Relaxed structures from a DFT study of the aqueous cleavage of the Si-O bond of Si(OH)3-OSi(OH)3 (a cluster model of SiO2) by water; 1 further explicit water

They can include metastable forms and fragments. Learned potentials proposed many of the starting structures.

The reactants' complex (10 H, 9 O and 2 Si atoms, singlet), relaxed in B3LYP-D4 in a continuum of water:
21
pbc="F F F"
O -2.807 -1.02 1.028
Si -1.198 -0.911 0.751
O -0.824 -2.049 -0.353
O -0.427 -1.195 2.158
O -0.823 0.569 0.176
Si 0.284 1.59 -0.451
O 1.42 1.959 0.658
O 0.962 0.932 -1.776
O -0.435 2.985 -0.917
O 2.132 -0.194 2.207
O -0.428 -1.137 -2.903
H -3.192 -0.487 1.741
H -0.726 -1.778 -1.297
H 0.513 -0.902 2.231
H 1.756 1.224 1.226
H 0.472 0.219 -2.253
H -0.805 3.566 -0.235
H 2.473 0.024 3.09
H 2.803 -0.774 1.812
H 0.076 -1.723 -3.491
H -1.226 -0.899 -3.402

The products' complex (10 H, 9 O and 2 Si atoms, singlet), relaxed in B3LYP-D4 in a continuum of water:
21
pbc="F F F"
O -0.565 0.754 -2.152
Si -1.419 -0.509 -1.593
O -2.433 -0.196 -0.359
O -2.307 -0.99 -2.876
O -0.296 -1.631 -1.117
Si 2.069 0.546 0.636
O 1.261 1.623 -0.329
O 2.153 -0.825 -0.236
O 1.344 0.411 2.084
O 3.581 1.037 1.007
O -1.357 0.031 2.139
H 0.119 1.139 -1.554
H -2.063 -0.11 0.555
H -3.055 -1.588 -2.733
H 1.011 2.482 0.045
H 1.31 -1.191 -0.596
H 0.366 0.268 2.118
H 4.224 1.154 0.293
H -0.594 -2.401 -0.608
H -1.779 0.762 2.62
H -1.572 -0.763 2.656

An intermediate (10 H, 9 O and 2 Si atoms, singlet), relaxed in B3LYP-D4 in a continuum of water:
21
pbc="F F F"
O 1.362 2.905 -0.137
Si 0.393 1.674 -0.597
O -1.103 2.225 -0.968
O 1.151 0.954 -1.864
O 0.258 0.517 0.527
Si -0.842 -0.661 0.931
O -1.26 -1.775 -0.232
O -0.991 -1.025 2.542
O -2.199 0.389 0.761
O 0.766 -1.887 1.081
O 2.15 -1.581 -1.167
H 1.006 3.583 0.458
H -1.795 1.714 -0.486
H 1.494 1.483 -2.6
H -2.046 -1.53 -0.741
H -1.7 -0.537 2.985
H -3.078 -0.014 0.808
H 1.843 -0.719 -1.527
H 1.355 -1.652 1.816
H 1.325 -1.827 0.248
H 1.91 -2.237 -1.84
